Relaxed structures: P63/mmc Ta2AlC(0001) on Fm-3m Li3Sb(110)

15 cells of Ta2AlC(0001) on 4 of Li3Sb(110), with [11-20] along [1-10]; the film is strained by +0.3% and −1.8% in the plane and +1.0% along its normal. The learned potential PET-MAD placed the film on the substrate, for up to three pairs of terminations. DFT then relaxed up to 6 Å on each side of the interface, with the rest of the substrate held and the rest of the film rigid, and the same atoms of each slab alone.

The interface (30 Al, 30 C, 120 Li, 40 Sb and 60 Ta atoms), relaxed in r2SCAN+rVV10:
280
Lattice="-9.2287 0 0 -4.6144 -13.0514 0 0 0 48" pbc="T T F"
Li -9.223 -11.644 6.504
Li -4.608 -11.644 6.504
Li -9.222 -7.932 6.511
Li -4.608 -7.932 6.511
Li -9.223 -5.118 6.504
Li -4.608 -5.118 6.504
Li -9.222 -1.406 6.511
Li -4.608 -1.406 6.511
Sb -11.531 -13.047 6.564
Sb -6.916 -13.047 6.564
Sb -11.531 -6.521 6.564
Sb -6.916 -6.521 6.564
Li -11.529 -9.791 6.834
Li -6.914 -9.791 6.834
Li -6.914 -3.265 6.834
Li -2.3 -3.265 6.834
Sb -9.227 -9.786 8.738
Sb -4.613 -9.786 8.738
Sb -9.227 -3.261 8.738
Sb -4.613 -3.261 8.738
Li -9.232 -6.526 8.846
Li -4.617 -6.526 8.846
Li -4.617 0 8.846
Li -0.003 0 8.846
Li -11.535 -11.479 8.864
Li -6.92 -11.479 8.864
Li -11.535 -8.096 8.863
Li -6.921 -8.096 8.863
Li -6.92 -4.953 8.864
Li -2.306 -4.953 8.864
Li -6.921 -1.57 8.863
Li -2.307 -1.57 8.863
Li -9.229 -11.42 11.13
Li -4.614 -11.42 11.13
Li -11.536 -9.789 11.13
Li -6.921 -9.789 11.13
Li -9.229 -8.157 11.13
Li -4.614 -8.157 11.13
Sb -6.922 -6.526 11.13
Sb -2.307 -6.526 11.13
Li -9.229 -4.894 11.13
Li -4.614 -4.894 11.13
Li -6.921 -3.263 11.13
Li -2.307 -3.263 11.13
Li -9.229 -1.631 11.13
Li -4.614 -1.631 11.13
Sb -6.921 0 11.13
Sb -2.307 0 11.13
Li -11.536 -11.42 13.437
Li -6.922 -11.42 13.437
Sb -9.229 -9.789 13.437
Sb -4.614 -9.789 13.437
Li -11.536 -8.157 13.437
Li -6.921 -8.157 13.437
Li -9.229 -6.526 13.437
Li -4.614 -6.526 13.437
Li -6.921 -4.894 13.437
Li -2.307 -4.894 13.437
Sb -9.229 -3.263 13.437
Sb -4.614 -3.263 13.437
Li -6.921 -1.631 13.437
Li -2.307 -1.631 13.437
Li -4.614 0 13.437
Li 0 0 13.437
Li -9.229 -11.42 15.744
Li -4.614 -11.42 15.744
Li -11.536 -9.789 15.744
Li -6.921 -9.789 15.744
Li -9.229 -8.157 15.744
Li -4.614 -8.157 15.744
Sb -6.922 -6.526 15.744
Sb -2.307 -6.526 15.744
Li -9.229 -4.894 15.744
Li -4.614 -4.894 15.744
Li -6.921 -3.263 15.744
Li -2.307 -3.263 15.744
Li -9.229 -1.631 15.744
Li -4.614 -1.631 15.744
Sb -6.921 0 15.744
Sb -2.307 0 15.744
Li -11.536 -11.42 18.051
Li -6.922 -11.42 18.051
Sb -9.229 -9.789 18.051
Sb -4.614 -9.789 18.051
Li -11.536 -8.157 18.051
Li -6.921 -8.157 18.051
Li -9.229 -6.526 18.051
Li -4.614 -6.526 18.051
Li -6.921 -4.894 18.051
Li -2.307 -4.894 18.051
Sb -9.229 -3.263 18.051
Sb -4.614 -3.263 18.051
Li -6.921 -1.631 18.051
Li -2.307 -1.631 18.051
Li -4.614 0 18.051
Li 0 0 18.051
Li -9.229 -11.42 20.358
Li -4.614 -11.42 20.358
Li -11.536 -9.789 20.358
Li -6.921 -9.789 20.358
Li -9.229 -8.157 20.358
Li -4.614 -8.157 20.358
Sb -6.922 -6.526 20.358
Sb -2.307 -6.526 20.358
Li -9.229 -4.894 20.358
Li -4.614 -4.894 20.358
Li -6.921 -3.263 20.358
Li -2.307 -3.263 20.358
Li -9.229 -1.631 20.358
Li -4.614 -1.631 20.358
Sb -6.921 0 20.358
Sb -2.307 0 20.358
Li -11.536 -11.42 22.665
Li -6.922 -11.42 22.665
Sb -9.229 -9.789 22.665
Sb -4.614 -9.789 22.665
Li -11.536 -8.157 22.665
Li -6.921 -8.157 22.665
Li -9.229 -6.526 22.665
Li -4.614 -6.526 22.665
Li -6.921 -4.894 22.665
Li -2.307 -4.894 22.665
Sb -9.229 -3.263 22.665
Sb -4.614 -3.263 22.665
Li -6.921 -1.631 22.665
Li -2.307 -1.631 22.665
Li -4.614 0 22.665
Li 0 0 22.665
Li -6.965 -3.228 24.727
Sb -11.549 -6.565 24.798
Li -9.315 -11.45 24.94
Li -11.422 -9.51 24.941
Li -4.512 -4.897 24.935
Li -4.452 -1.687 24.922
Sb -6.922 -12.961 24.973
Li -4.421 -11.46 24.972
Li -6.773 -10.034 25
Li -4.68 -8.091 24.96
Li -9.119 -8.013 24.976
Sb -6.859 -6.363 25.003
Li -9.233 -4.976 24.967
Li -9.289 -1.591 24.997
Sb -6.847 -0.143 25.03
Li -2.181 -3.451 25.127
Li -2.91 -7.968 27.208
Li -11.381 -11.436 27.343
Sb -4.84 -9.757 27.343
Li -6.914 -8.233 27.25
Li -5.073 -6.26 27.348
Li -11.207 -5.616 27.34
Li -2.16 -1.391 27.303
Li -5.504 -12.223 27.356
Li -8.086 -11.515 27.42
Sb -9.584 -9.093 27.449
Li -8.438 -6.291 27.39
Sb -3.882 -3.586 27.416
Sb -9.394 -3.54 27.412
Li -5.175 -0.989 27.446
Li -6.626 -3.752 27.513
Li -7.968 -1.133 27.461
Ta -5.028 -8.031 29.73
Ta -12.749 -10.68 29.801
Ta -9.656 -10.691 29.811
Ta -6.54 -10.659 29.794
Ta -11.164 -8.016 29.81
Ta -8.113 -8.026 29.819
Ta -9.648 -5.39 29.834
Ta -3.531 -5.444 29.77
Ta -8.095 -2.826 29.84
Ta -5.083 -2.803 29.824
Ta -1.979 -2.849 29.75
Ta -3.471 -0.183 29.847
Ta -6.591 -5.494 29.899
Ta -6.585 -0.198 29.853
Ta -0.432 -0.207 29.88
C -11.186 -9.792 31.016
C -8.108 -9.802 31.027
C -5.029 -9.791 31.036
C -3.493 -7.194 31.033
C -1.974 -4.569 31.042
C -3.506 -1.979 31.039
C -12.729 -12.407 31.085
C -9.644 -12.419 31.079
C -6.57 -12.397 31.079
C -9.651 -7.185 31.05
C -6.562 -7.221 31.077
C -8.117 -4.572 31.088
C -5.037 -4.575 31.051
C -9.662 -1.986 31.05
C -6.581 -1.954 31.101
Ta -11.179 -11.541 32.332
Ta -8.11 -11.546 32.331
Ta -5.032 -11.547 32.339
Ta -9.644 -8.954 32.332
Ta -6.568 -8.951 32.314
Ta -3.483 -8.944 32.301
Ta -11.192 -6.33 32.317
Ta -8.116 -6.344 32.341
Ta -5.018 -6.345 32.321
Ta -9.66 -3.727 32.339
Ta -6.565 -3.722 32.345
Ta -3.498 -3.725 32.319
Ta -5.032 -1.113 32.348
Ta -1.966 -1.136 32.328
Ta -8.114 -1.115 32.353
Al -12.727 -10.692 34.576
Al -9.651 -10.692 34.576
Al -6.575 -10.692 34.576
Al -11.189 -8.082 34.576
Al -8.113 -8.082 34.576
Al -5.036 -8.082 34.576
Al -9.651 -5.472 34.576
Al -6.575 -5.472 34.576
Al -3.498 -5.472 34.576
Al -8.113 -2.861 34.576
Al -5.036 -2.861 34.576
Al -1.96 -2.861 34.576
Al -6.574 -0.251 34.576
Al -3.498 -0.251 34.576
Al -0.422 -0.251 34.576
Ta -11.188 -11.556 36.817
Ta -8.112 -11.556 36.817
Ta -5.035 -11.556 36.817
Ta -9.65 -8.945 36.817
Ta -6.574 -8.945 36.817
Ta -3.497 -8.945 36.817
Ta -11.188 -6.335 36.817
Ta -8.112 -6.335 36.817
Ta -5.035 -6.335 36.817
Ta -9.65 -3.725 36.817
Ta -6.574 -3.725 36.817
Ta -3.497 -3.725 36.817
Ta -8.112 -1.115 36.817
Ta -5.035 -1.115 36.817
Ta -1.959 -1.115 36.817
C -12.725 -12.422 38.094
C -9.649 -12.422 38.094
C -6.573 -12.422 38.094
C -11.187 -9.812 38.094
C -8.111 -9.812 38.094
C -5.035 -9.812 38.094
C -9.649 -7.202 38.094
C -6.573 -7.202 38.094
C -3.497 -7.202 38.094
C -8.111 -4.592 38.094
C -5.035 -4.592 38.094
C -1.958 -4.592 38.094
C -9.649 -1.981 38.094
C -6.573 -1.981 38.094
C -3.497 -1.981 38.094
Ta -12.726 -10.675 39.355
Ta -9.65 -10.675 39.355
Ta -6.574 -10.675 39.355
Ta -11.188 -8.065 39.355
Ta -8.112 -8.065 39.355
Ta -5.035 -8.065 39.355
Ta -9.65 -5.455 39.355
Ta -6.574 -5.455 39.355
Ta -3.497 -5.455 39.355
Ta -8.112 -2.845 39.355
Ta -5.035 -2.845 39.355
Ta -1.959 -2.845 39.355
Ta -6.574 -0.234 39.355
Ta -3.497 -0.234 39.355
Ta -0.421 -0.234 39.355
Al -11.188 -11.542 41.588
Al -8.112 -11.542 41.588
Al -5.035 -11.542 41.588
Al -9.65 -8.931 41.588
Al -6.574 -8.931 41.588
Al -3.497 -8.931 41.588
Al -11.188 -6.321 41.588
Al -8.112 -6.321 41.588
Al -5.035 -6.321 41.588
Al -9.65 -3.711 41.588
Al -6.574 -3.711 41.588
Al -3.497 -3.711 41.588
Al -8.112 -1.101 41.588
Al -5.035 -1.101 41.588
Al -1.959 -1.101 41.588

The strained slab of P63/mmc Ta2AlC(0001) alone (30 Al, 30 C and 60 Ta atoms), relaxed in r2SCAN+rVV10:
120
Lattice="-9.2287 0 0 -4.6144 -13.0514 0 0 0 25.6" pbc="T T F"
Ta -12.718 -10.633 6.946
Ta -9.641 -10.633 6.946
Ta -6.565 -10.633 6.946
Ta -11.179 -8.023 6.946
Ta -8.103 -8.023 6.946
Ta -5.027 -8.023 6.946
Ta -9.641 -5.412 6.946
Ta -6.565 -5.412 6.946
Ta -3.489 -5.412 6.946
Ta -8.103 -2.802 6.946
Ta -5.027 -2.802 6.946
Ta -1.951 -2.802 6.946
Ta -6.565 -0.192 6.946
Ta -3.489 -0.192 6.946
Ta -0.413 -0.192 6.946
C -12.724 -12.39 8.166
C -9.648 -12.39 8.166
C -6.571 -12.39 8.166
C -11.186 -9.779 8.166
C -8.11 -9.779 8.166
C -5.033 -9.779 8.166
C -9.648 -7.169 8.166
C -6.571 -7.169 8.166
C -3.495 -7.169 8.166
C -8.11 -4.559 8.166
C -5.033 -4.559 8.166
C -1.957 -4.559 8.166
C -9.648 -1.949 8.166
C -6.571 -1.949 8.166
C -3.495 -1.949 8.166
Ta -11.19 -11.533 9.442
Ta -8.114 -11.533 9.442
Ta -5.037 -11.533 9.442
Ta -9.652 -8.923 9.442
Ta -6.575 -8.923 9.442
Ta -3.499 -8.923 9.442
Ta -11.19 -6.312 9.442
Ta -8.113 -6.312 9.442
Ta -5.037 -6.312 9.442
Ta -9.652 -3.702 9.442
Ta -6.575 -3.702 9.442
Ta -3.499 -3.702 9.442
Ta -8.114 -1.092 9.442
Ta -5.037 -1.092 9.442
Ta -1.961 -1.092 9.442
Al -12.725 -10.668 11.688
Al -9.649 -10.668 11.688
Al -6.573 -10.668 11.688
Al -11.187 -8.057 11.688
Al -8.111 -8.057 11.688
Al -5.035 -8.057 11.688
Al -9.649 -5.447 11.688
Al -6.573 -5.447 11.688
Al -3.497 -5.447 11.688
Al -8.111 -2.837 11.688
Al -5.035 -2.837 11.688
Al -1.959 -2.837 11.688
Al -6.573 -0.226 11.688
Al -3.497 -0.226 11.688
Al -0.42 -0.226 11.688
Ta -11.186 -11.531 13.928
Ta -8.11 -11.531 13.928
Ta -5.034 -11.531 13.928
Ta -9.648 -8.921 13.928
Ta -6.572 -8.921 13.928
Ta -3.496 -8.921 13.928
Ta -11.187 -6.31 13.928
Ta -8.11 -6.31 13.928
Ta -5.034 -6.31 13.928
Ta -9.648 -3.7 13.928
Ta -6.572 -3.7 13.928
Ta -3.496 -3.7 13.928
Ta -8.11 -1.09 13.928
Ta -5.034 -1.09 13.928
Ta -1.958 -1.09 13.928
C -12.724 -12.398 15.206
C -9.648 -12.398 15.206
C -6.571 -12.398 15.206
C -11.186 -9.787 15.206
C -8.109 -9.787 15.206
C -5.033 -9.787 15.206
C -9.648 -7.177 15.206
C -6.571 -7.177 15.206
C -3.495 -7.177 15.206
C -8.109 -4.567 15.206
C -5.033 -4.567 15.206
C -1.957 -4.567 15.206
C -9.648 -1.957 15.206
C -6.571 -1.957 15.206
C -3.495 -1.957 15.206
Ta -12.725 -10.651 16.467
Ta -9.648 -10.651 16.467
Ta -6.572 -10.651 16.467
Ta -11.186 -8.041 16.467
Ta -8.11 -8.041 16.467
Ta -5.034 -8.041 16.467
Ta -9.648 -5.43 16.467
Ta -6.572 -5.43 16.467
Ta -3.496 -5.43 16.467
Ta -8.11 -2.82 16.467
Ta -5.034 -2.82 16.467
Ta -1.958 -2.82 16.467
Ta -6.572 -0.21 16.467
Ta -3.496 -0.21 16.467
Ta -0.419 -0.21 16.467
Al -11.186 -11.517 18.7
Al -8.11 -11.517 18.7
Al -5.034 -11.517 18.7
Al -9.648 -8.907 18.7
Al -6.572 -8.907 18.7
Al -3.496 -8.907 18.7
Al -11.186 -6.297 18.7
Al -8.11 -6.297 18.7
Al -5.034 -6.297 18.7
Al -9.648 -3.686 18.7
Al -6.572 -3.686 18.7
Al -3.496 -3.686 18.7
Al -8.11 -1.076 18.7
Al -5.034 -1.076 18.7
Al -1.958 -1.076 18.7

The interface (30 Al, 30 C, 120 Li, 40 Sb and 60 Ta atoms), relaxed in r2SCAN+rVV10:
280
Lattice="-9.2287 0 0 -4.6144 -13.0514 0 0 0 48" pbc="T T F"
Li -9.223 -11.644 6.514
Li -4.608 -11.644 6.514
Li -9.222 -7.932 6.522
Li -4.608 -7.932 6.522
Li -9.223 -5.118 6.514
Li -4.608 -5.118 6.514
Li -9.222 -1.406 6.522
Li -4.608 -1.406 6.522
Sb -11.531 -13.047 6.575
Sb -6.916 -13.047 6.575
Sb -11.531 -6.521 6.575
Sb -6.916 -6.521 6.575
Li -11.529 -9.791 6.844
Li -6.914 -9.791 6.844
Li -6.914 -3.265 6.844
Li -2.3 -3.265 6.844
Sb -9.227 -9.786 8.748
Sb -4.613 -9.786 8.748
Sb -9.227 -3.261 8.748
Sb -4.613 -3.261 8.748
Li -11.535 -11.479 8.875
Li -6.92 -11.479 8.875
Li -11.535 -8.096 8.874
Li -6.921 -8.096 8.874
Li -9.232 -6.526 8.857
Li -4.617 -6.526 8.857
Li -6.92 -4.953 8.875
Li -2.306 -4.953 8.875
Li -6.921 -1.57 8.874
Li -2.307 -1.57 8.874
Li -4.617 0 8.857
Li -0.003 0 8.857
Li -9.229 -11.42 11.14
Li -4.614 -11.42 11.14
Li -11.536 -9.789 11.14
Li -6.921 -9.789 11.14
Li -9.229 -8.157 11.14
Li -4.614 -8.157 11.14
Sb -6.922 -6.526 11.14
Sb -2.307 -6.526 11.14
Li -9.229 -4.894 11.14
Li -4.614 -4.894 11.14
Li -6.921 -3.263 11.14
Li -2.307 -3.263 11.14
Li -9.229 -1.631 11.14
Li -4.614 -1.631 11.14
Sb -6.921 0 11.14
Sb -2.307 0 11.14
Li -11.536 -11.42 13.447
Li -6.922 -11.42 13.447
Sb -9.229 -9.789 13.447
Sb -4.614 -9.789 13.447
Li -11.536 -8.157 13.447
Li -6.921 -8.157 13.447
Li -9.229 -6.526 13.447
Li -4.614 -6.526 13.447
Li -6.921 -4.894 13.447
Li -2.307 -4.894 13.447
Sb -9.229 -3.263 13.447
Sb -4.614 -3.263 13.447
Li -6.921 -1.631 13.447
Li -2.307 -1.631 13.447
Li -4.614 0 13.447
Li 0 0 13.447
Li -9.229 -11.42 15.755
Li -4.614 -11.42 15.755
Li -11.536 -9.789 15.755
Li -6.921 -9.789 15.755
Li -9.229 -8.157 15.755
Li -4.614 -8.157 15.755
Sb -6.922 -6.526 15.755
Sb -2.307 -6.526 15.755
Li -9.229 -4.894 15.755
Li -4.614 -4.894 15.755
Li -6.921 -3.263 15.755
Li -2.307 -3.263 15.755
Li -9.229 -1.631 15.755
Li -4.614 -1.631 15.755
Sb -6.921 0 15.755
Sb -2.307 0 15.755
Li -11.536 -11.42 18.062
Li -6.922 -11.42 18.062
Sb -9.229 -9.789 18.062
Sb -4.614 -9.789 18.062
Li -11.536 -8.157 18.062
Li -6.921 -8.157 18.062
Li -9.229 -6.526 18.062
Li -4.614 -6.526 18.062
Li -6.921 -4.894 18.062
Li -2.307 -4.894 18.062
Sb -9.229 -3.263 18.062
Sb -4.614 -3.263 18.062
Li -6.921 -1.631 18.062
Li -2.307 -1.631 18.062
Li -4.614 0 18.062
Li 0 0 18.062
Li -9.229 -11.42 20.369
Li -4.614 -11.42 20.369
Li -11.536 -9.789 20.369
Li -6.921 -9.789 20.369
Li -9.229 -8.157 20.369
Li -4.614 -8.157 20.369
Sb -6.922 -6.526 20.369
Sb -2.307 -6.526 20.369
Li -9.229 -4.894 20.369
Li -4.614 -4.894 20.369
Li -6.921 -3.263 20.369
Li -2.307 -3.263 20.369
Li -9.229 -1.631 20.369
Li -4.614 -1.631 20.369
Sb -6.921 0 20.369
Sb -2.307 0 20.369
Li -11.536 -11.42 22.676
Li -6.922 -11.42 22.676
Sb -9.229 -9.789 22.676
Sb -4.614 -9.789 22.676
Li -11.536 -8.157 22.676
Li -6.921 -8.157 22.676
Li -9.229 -6.526 22.676
Li -4.614 -6.526 22.676
Li -6.921 -4.894 22.676
Li -2.307 -4.894 22.676
Sb -9.229 -3.263 22.676
Sb -4.614 -3.263 22.676
Li -6.921 -1.631 22.676
Li -2.307 -1.631 22.676
Li -4.614 0 22.676
Li 0 0 22.676
Li -9.241 -11.467 24.901
Li -11.422 -9.761 24.948
Li -4.635 -8.189 24.914
Li -9.252 -8.069 24.936
Sb -6.899 -6.541 24.935
Sb -2.375 -6.539 24.947
Li -4.635 -4.881 24.884
Li -9.241 -1.574 24.887
Sb -11.568 -13.023 24.994
Sb -6.93 -13.037 24.988
Li -4.644 -11.414 25.002
Li -7.071 -9.743 24.989
Li -9.252 -5.012 24.951
Li -7.043 -3.29 24.984
Li -2.23 -3.265 24.966
Li -4.644 -1.575 25.06
Li -4.654 -6.43 27.026
Sb -9.274 -3.289 27.045
Sb -9.287 -9.758 27.114
Li -6.808 -11.499 27.318
Li -11.786 -11.437 27.303
Li -11.542 -8.046 27.309
Li -7.048 -8.005 27.313
Li -7.045 -4.984 27.309
Li -2.293 -4.947 27.312
Sb -4.681 -3.414 27.296
Li -6.769 -1.603 27.346
Li -2.598 -1.604 27.338
Li -9.309 -0.459 27.302
Li -9.334 -12.521 27.422
Li -9.313 -6.553 27.428
Sb -4.705 -9.63 27.462
Al -9.329 -8.806 29.687
Al -11.018 -6.398 29.669
Al -7.618 -6.39 29.669
Al -9.313 -3.539 29.713
Al -4.695 -0.908 29.725
Al -7.877 -0.845 29.743
Al -1.542 -0.837 29.73
Al -10.847 -11.565 29.816
Al -7.798 -11.553 29.82
Al -4.703 -11.515 29.827
Al -3.215 -8.921 29.849
Al -4.705 -6.258 29.779
Al -6.145 -3.647 29.759
Al -3.261 -3.64 29.757
Al -6.192 -8.923 29.852
Ta -9.316 -7.118 31.945
Ta -7.769 -4.519 31.889
Ta -1.636 -4.52 31.886
Ta -6.249 -1.874 31.932
Ta -3.166 -1.876 31.929
Ta -12.399 -12.339 32.036
Ta -9.32 -12.332 32.025
Ta -6.243 -12.343 32.035
Ta -10.852 -9.736 31.964
Ta -7.786 -9.735 31.964
Ta -4.704 -9.744 32.027
Ta -6.233 -7.132 32.007
Ta -3.174 -7.133 32.007
Ta -4.701 -4.503 31.968
Ta -9.321 -1.891 31.964
C -10.848 -7.972 33.228
C -7.791 -7.971 33.229
C -9.32 -5.352 33.182
C -6.249 -5.355 33.219
C -3.159 -5.356 33.219
C -7.776 -2.755 33.195
C -1.638 -2.756 33.192
C -4.706 -2.738 33.203
C -12.384 -10.574 33.274
C -9.32 -10.568 33.254
C -6.257 -10.574 33.27
C -4.705 -7.976 33.269
C -0.093 -0.152 33.269
C -6.248 -0.15 33.257
C -3.167 -0.15 33.257
Ta -10.855 -11.434 34.525
Ta -7.79 -11.433 34.524
Ta -4.709 -11.438 34.533
Ta -9.323 -8.81 34.503
Ta -6.257 -8.816 34.518
Ta -3.161 -8.816 34.52
Ta -10.851 -6.195 34.482
Ta -7.792 -6.195 34.484
Ta -4.708 -6.198 34.504
Ta -9.323 -3.605 34.463
Ta -6.254 -3.595 34.479
Ta -3.166 -3.596 34.478
Ta -7.783 -1.008 34.52
Ta -4.708 -1.007 34.51
Ta -1.635 -1.009 34.518
Al -12.398 -12.295 36.748
Al -9.322 -12.295 36.748
Al -6.246 -12.295 36.748
Al -10.86 -9.685 36.748
Al -7.784 -9.685 36.748
Al -4.708 -9.685 36.748
Al -9.322 -7.075 36.748
Al -6.246 -7.075 36.748
Al -3.17 -7.075 36.748
Al -7.784 -4.464 36.748
Al -4.708 -4.464 36.748
Al -1.631 -4.464 36.748
Al -9.322 -1.854 36.748
Al -6.246 -1.854 36.748
Al -3.169 -1.854 36.748
Ta -10.858 -11.433 38.966
Ta -7.782 -11.433 38.966
Ta -4.706 -11.433 38.966
Ta -9.32 -8.823 38.966
Ta -6.244 -8.823 38.966
Ta -3.168 -8.823 38.966
Ta -10.858 -6.213 38.966
Ta -7.782 -6.213 38.966
Ta -4.706 -6.213 38.966
Ta -9.32 -3.602 38.966
Ta -6.244 -3.602 38.966
Ta -3.168 -3.602 38.966
Ta -7.782 -0.992 38.966
Ta -4.706 -0.992 38.966
Ta -1.63 -0.992 38.966
C -12.396 -10.569 40.247
C -9.32 -10.569 40.247
C -6.244 -10.569 40.247
C -10.858 -7.959 40.247
C -7.782 -7.959 40.247
C -4.706 -7.959 40.247
C -9.32 -5.348 40.247
C -6.244 -5.348 40.247
C -3.168 -5.348 40.247
C -7.782 -2.738 40.247
C -4.706 -2.738 40.247
C -1.63 -2.738 40.247
C -6.244 -0.128 40.247
C -3.168 -0.128 40.247
C -0.091 -0.128 40.247
Ta -12.4 -12.31 41.533
Ta -9.324 -12.31 41.533
Ta -6.247 -12.31 41.533
Ta -10.862 -9.7 41.533
Ta -7.786 -9.7 41.533
Ta -4.709 -9.7 41.533
Ta -9.324 -7.09 41.533
Ta -6.247 -7.09 41.533
Ta -3.171 -7.09 41.533
Ta -7.786 -4.479 41.533
Ta -4.709 -4.479 41.533
Ta -1.633 -4.479 41.533
Ta -9.324 -1.869 41.533
Ta -6.247 -1.869 41.533
Ta -3.171 -1.869 41.533

The strained slab of P63/mmc Ta2AlC(0001) alone (30 Al, 30 C and 60 Ta atoms), relaxed in r2SCAN+rVV10:
120
Lattice="-9.2287 0 0 -4.6144 -13.0514 0 0 0 25.6" pbc="T T F"
Al -10.872 -11.461 6.905
Al -7.796 -11.461 6.904
Al -4.72 -11.461 6.904
Al -9.334 -8.851 6.904
Al -6.258 -8.851 6.904
Al -3.182 -8.851 6.904
Al -10.872 -6.24 6.905
Al -7.796 -6.24 6.905
Al -4.72 -6.24 6.904
Al -9.334 -3.63 6.904
Al -6.258 -3.63 6.904
Al -3.182 -3.63 6.904
Al -7.796 -1.02 6.904
Al -4.72 -1.019 6.904
Al -1.644 -1.02 6.904
Ta -12.408 -12.334 9.149
Ta -9.332 -12.334 9.15
Ta -6.256 -12.334 9.149
Ta -10.87 -9.724 9.149
Ta -7.794 -9.724 9.149
Ta -4.718 -9.724 9.149
Ta -9.332 -7.113 9.149
Ta -6.256 -7.113 9.149
Ta -3.18 -7.113 9.149
Ta -7.794 -4.503 9.149
Ta -4.718 -4.503 9.149
Ta -1.642 -4.503 9.15
Ta -9.332 -1.893 9.149
Ta -6.256 -1.893 9.149
Ta -3.18 -1.893 9.149
C -12.408 -10.577 10.411
C -9.332 -10.577 10.411
C -6.256 -10.577 10.411
C -10.87 -7.967 10.411
C -7.794 -7.967 10.411
C -4.718 -7.967 10.411
C -9.332 -5.356 10.411
C -6.256 -5.356 10.411
C -3.18 -5.356 10.411
C -7.794 -2.746 10.411
C -4.718 -2.746 10.411
C -1.642 -2.746 10.411
C -6.256 -0.136 10.411
C -3.18 -0.136 10.411
C -0.103 -0.136 10.411
Ta -10.872 -11.431 11.68
Ta -7.796 -11.431 11.68
Ta -4.719 -11.431 11.68
Ta -9.334 -8.821 11.68
Ta -6.257 -8.821 11.68
Ta -3.181 -8.821 11.68
Ta -10.872 -6.211 11.68
Ta -7.796 -6.211 11.68
Ta -4.719 -6.211 11.68
Ta -9.334 -3.6 11.68
Ta -6.257 -3.601 11.68
Ta -3.181 -3.601 11.68
Ta -7.796 -0.99 11.68
Ta -4.719 -0.99 11.68
Ta -1.643 -0.99 11.68
Al -12.411 -12.3 13.916
Al -9.335 -12.3 13.916
Al -6.258 -12.3 13.916
Al -10.873 -9.689 13.916
Al -7.796 -9.689 13.916
Al -4.72 -9.689 13.916
Al -9.335 -7.079 13.916
Al -6.258 -7.079 13.916
Al -3.182 -7.079 13.916
Al -7.796 -4.469 13.916
Al -4.72 -4.469 13.916
Al -1.644 -4.469 13.916
Al -9.335 -1.859 13.916
Al -6.258 -1.859 13.916
Al -3.182 -1.859 13.916
Ta -10.871 -11.438 16.134
Ta -7.795 -11.438 16.134
Ta -4.718 -11.438 16.134
Ta -9.333 -8.827 16.134
Ta -6.256 -8.827 16.134
Ta -3.18 -8.827 16.134
Ta -10.871 -6.217 16.134
Ta -7.795 -6.217 16.134
Ta -4.718 -6.217 16.134
Ta -9.333 -3.607 16.134
Ta -6.256 -3.607 16.134
Ta -3.18 -3.607 16.134
Ta -7.795 -0.996 16.134
Ta -4.718 -0.996 16.134
Ta -1.642 -0.996 16.134
C -12.409 -10.573 17.415
C -9.333 -10.573 17.415
C -6.257 -10.573 17.415
C -10.871 -7.963 17.415
C -7.795 -7.963 17.415
C -4.718 -7.963 17.415
C -9.333 -5.353 17.415
C -6.257 -5.353 17.415
C -3.18 -5.353 17.415
C -7.795 -2.743 17.415
C -4.718 -2.743 17.415
C -1.642 -2.743 17.415
C -6.256 -0.132 17.415
C -3.18 -0.132 17.415
C -0.104 -0.132 17.415
Ta -12.412 -12.315 18.702
Ta -9.336 -12.315 18.702
Ta -6.26 -12.315 18.702
Ta -10.874 -9.704 18.702
Ta -7.798 -9.704 18.702
Ta -4.722 -9.704 18.702
Ta -9.336 -7.094 18.702
Ta -6.26 -7.094 18.702
Ta -3.184 -7.094 18.702
Ta -7.798 -4.484 18.702
Ta -4.722 -4.484 18.702
Ta -1.646 -4.484 18.702
Ta -9.336 -1.873 18.702
Ta -6.26 -1.873 18.702
Ta -3.184 -1.873 18.702
